Relaxed structures from a DFT study of HfCl4 adsorbed on fluorinated bixbyite Y2O3(111), with 9.3 F per nm²

They can include metastable forms and reference structures, such as a clean host or a free molecule. Learned potentials proposed many of the starting structures, and made any amorphous part.

A slab (Cl4F18HfO63Y48), relaxed in r2SCAN+rVV10 with the first 40 atoms held:
134
Lattice="14.9658 0 0 -7.4829 12.9608 0 0 0 29" pbc="T T F"
O -0.028 6.558 5
O -1.793 9.699 5
O 1.81 9.658 5.001
O 3.585 6.307 5.317
O -3.818 6.697 5.316
O 0.222 12.912 5.317
O 9.199 3.11 5.449
O 7.665 6.412 5.45
O 10.955 0.029 5.457
O 5.573 3.434 5.451
O 2.027 3.454 5.459
O 9.457 9.473 5.458
Y 7.277 2.026 5.811
Y 9.565 5.29 5.811
Y 5.596 5.64 5.811
Y -0.003 8.639 5.75
Y -1.866 5.791 5.893
Y 3.393 8.45 5.894
Y -1.538 11.675 5.894
Y 11.103 2.109 6.04
Y 3.754 2.286 6.041
Y 1.62 5.535 6.039
Y 7.582 8.562 6.041
Y -3.504 8.785 6.039
Y 1.873 11.597 6.039
Y 0.318 2.337 6.259
Y -5.621 11.512 6.259
Y 5.294 12.068 6.259
O 1.976 0.774 6.368
O 13.301 1.325 6.368
O 7.161 10.857 6.368
O 5.379 0.816 6.641
O 11.563 4.25 6.64
O 5.496 7.889 6.642
O -0.355 4.382 6.806
O 3.86 10.463 6.805
O -3.515 11.072 6.805
O -1.696 7.598 7.076
O 1.743 7.694 7.076
O -0.058 10.624 7.076
O 7.542 2.281 7.988
O 5.664 5.306 7.972
O 9.224 5.398 7.977
O 11.059 1.893 8.205
O 3.567 2.446 8.216
O 7.794 8.619 8.203
O -4.034 8.658 8.347
O 2.052 12.118 8.331
O 0.315 2.214 8.425
O 1.976 5.153 8.354
O -5.741 11.554 8.414
O 5.405 12.137 8.419
Y 2.061 0.87 8.844
Y 13.171 1.353 8.848
Y 11.024 4.191 8.825
Y 5.813 7.446 8.819
Y 7.199 10.727 8.824
Y 5.591 1.317 8.923
Y 0.021 4.358 9.019
Y -3.71 10.762 8.998
Y 3.69 10.803 9.006
Y 9.13 1.182 9.126
Y 3.932 4.461 9.134
Y 9.365 7.306 9.121
Y 7.476 4.314 9.15
Y 1.851 7.306 9.2
Y -2.095 7.705 9.194
Y 0.243 10.918 9.186
O -3.54 12.91 9.626
F -7.481 12.956 9.646
O 7.269 0.032 9.741
O -1.977 3.477 9.668
O -0.191 6.523 9.718
O 1.93 9.545 9.702
O 5.451 9.509 9.654
O -1.725 9.852 9.684
O 11.293 6.246 9.811
O 3.907 6.661 9.829
O 5.667 3.295 9.903
O 9.331 3.304 9.937
O 7.425 6.421 9.945
O 7.613 10.702 11.123
O 12.971 1.006 11.159
O 1.85 1.222 11.214
O -3.919 10.687 11.312
O 3.776 11.043 11.32
O 9.462 0.941 11.392
O 0.17 4.157 11.368
O 3.53 4.252 11.402
O 9.384 7.725 11.362
O 5.587 1.126 11.511
O 1.817 7.488 11.489
O -1.948 7.67 11.502
O 0.1 10.839 11.496
F 11.173 4.315 11.559
F 5.663 7.558 11.595
O 7.473 4.296 11.657
Y 3.742 0.024 11.826
Y -1.82 3.181 11.835
Y 5.621 9.807 11.809
Y -7.467 12.948 11.823
Y -1.839 9.802 11.937
Y 7.43 0.016 11.972
Y 5.55 3.224 12.05
Y 3.642 6.432 12.018
Y -0.063 6.477 11.958
Y -3.739 6.58 12.011
Y 1.916 9.715 11.955
Y 9.283 3.146 12.073
Y 7.557 6.429 12.077
Y 9.328 9.753 12.257
Y 11.263 0.019 12.384
Y 1.846 3.192 12.426
F -1.881 5.329 12.843
F 3.825 8.713 12.884
F 5.855 11.775 12.905
F 11.26 2.285 12.966
F 5.49 5.463 13.048
F -0.004 8.65 13.021
F -1.992 11.848 12.971
F -5.702 11.982 12.979
F 7.586 2.038 13.136
F 3.714 2.064 13.119
F 1.831 5.447 13.146
F 9.437 5.503 13.061
F 7.42 8.698 13.078
O -0.278 1.874 13.191
F -3.833 8.658 13.213
F 1.993 11.811 13.218
Cl 12.318 0.5 15.069
Hf -0.519 1.821 15.089
Cl 1.587 3.136 15.241
Cl -1.763 3.735 15.714
Cl -6.919 12.931 16.084

A slab (Cl4F18HfO63Y48), relaxed in r2SCAN+rVV10 with the first 40 atoms held:
134
Lattice="14.9658 0 0 -7.4829 12.9608 0 0 0 29" pbc="T T F"
O -0.028 6.558 5
O -1.793 9.699 5
O 1.81 9.658 5.001
O 3.585 6.307 5.317
O -3.818 6.697 5.316
O 0.222 12.912 5.317
O 9.199 3.11 5.449
O 7.665 6.412 5.45
O 10.955 0.029 5.457
O 5.573 3.434 5.451
O 2.027 3.454 5.459
O 9.457 9.473 5.458
Y 7.277 2.026 5.811
Y 9.565 5.29 5.811
Y 5.596 5.64 5.811
Y -0.003 8.639 5.75
Y -1.866 5.791 5.893
Y 3.393 8.45 5.894
Y -1.538 11.675 5.894
Y 11.103 2.109 6.04
Y 3.754 2.286 6.041
Y 1.62 5.535 6.039
Y 7.582 8.562 6.041
Y -3.504 8.785 6.039
Y 1.873 11.597 6.039
Y 0.318 2.337 6.259
Y -5.621 11.512 6.259
Y 5.294 12.068 6.259
O 1.976 0.774 6.368
O 13.301 1.325 6.368
O 7.161 10.857 6.368
O 5.379 0.816 6.641
O 11.563 4.25 6.64
O 5.496 7.889 6.642
O -0.355 4.382 6.806
O 3.86 10.463 6.805
O -3.515 11.072 6.805
O -1.696 7.598 7.076
O 1.743 7.694 7.076
O -0.058 10.624 7.076
O 7.552 2.286 7.983
O 5.677 5.309 7.966
O 9.232 5.396 7.977
O 11.071 1.896 8.216
O 3.565 2.442 8.218
O 7.797 8.627 8.21
O 1.978 5.148 8.35
O -4.038 8.639 8.347
O 2.06 12.121 8.336
O 0.304 2.207 8.434
O -5.755 11.565 8.422
O 5.404 12.142 8.435
Y 11.043 4.175 8.834
Y 5.82 7.449 8.816
Y 2.05 0.865 8.862
Y 5.588 1.314 8.921
Y 13.178 1.363 8.904
Y 7.197 10.746 8.859
Y 0.01 4.363 9.018
Y -3.717 10.754 8.992
Y 3.685 10.772 8.982
Y 9.13 1.196 9.116
Y 7.487 4.317 9.144
Y 3.943 4.463 9.118
Y 9.36 7.297 9.126
Y 1.854 7.297 9.191
Y -2.107 7.701 9.194
Y 0.239 10.919 9.18
O -3.533 12.893 9.605
O 7.278 0.038 9.735
O -1.964 3.489 9.72
O -0.196 6.539 9.7
O 1.911 9.53 9.68
O 5.463 9.508 9.661
O -1.731 9.855 9.663
F 14.944 0.004 9.757
O 3.915 6.665 9.817
O 5.68 3.295 9.89
O 11.284 6.205 9.854
O 7.422 6.418 9.949
O 9.342 3.323 9.958
O 1.89 1.211 11.192
O 7.585 10.711 11.195
O 12.941 1.061 11.251
O 0.214 4.218 11.347
O -3.92 10.667 11.298
O 3.74 10.976 11.271
O 9.457 0.967 11.38
O 3.562 4.26 11.374
O 9.375 7.729 11.361
O 5.58 1.124 11.48
O 1.83 7.479 11.48
O -1.967 7.7 11.478
O 0.091 10.838 11.482
F 5.658 7.56 11.597
O 7.464 4.299 11.665
Y 3.744 0.01 11.804
F 11.205 4.166 11.758
Y 5.612 9.8 11.819
Y -0.063 6.506 11.933
Y 1.899 9.69 11.939
Y -1.85 9.809 11.919
Y 0.022 0.024 11.972
Y 7.412 0.015 11.958
Y -1.69 3.224 11.96
Y 5.548 3.219 12.037
Y 3.65 6.424 12.013
Y -3.741 6.572 12.021
Y 9.234 3.158 12.107
Y 7.551 6.44 12.081
Y 3.726 12.903 12.245
Y 9.327 9.746 12.264
Y 1.877 3.18 12.368
F -1.88 5.438 12.766
F 3.814 8.709 12.894
F 5.687 11.8 12.921
F -0.005 8.646 13.006
F -1.989 11.856 12.963
F -5.619 11.978 12.969
O -0.045 1.979 13.114
F 7.53 2.032 13.124
F 3.731 2.067 13.114
F 5.49 5.464 13.052
F 9.419 5.511 13.052
F 7.418 8.676 13.095
F 1.865 5.424 13.159
F -3.844 8.644 13.223
F 1.987 11.767 13.184
Cl 11.177 2.027 13.953
F -1.378 3.671 14.435
Hf -0.294 2.187 15.114
Cl 7.311 12.75 15.216
Cl 1.864 3.127 15.356
Cl -1.311 2.39 17.245
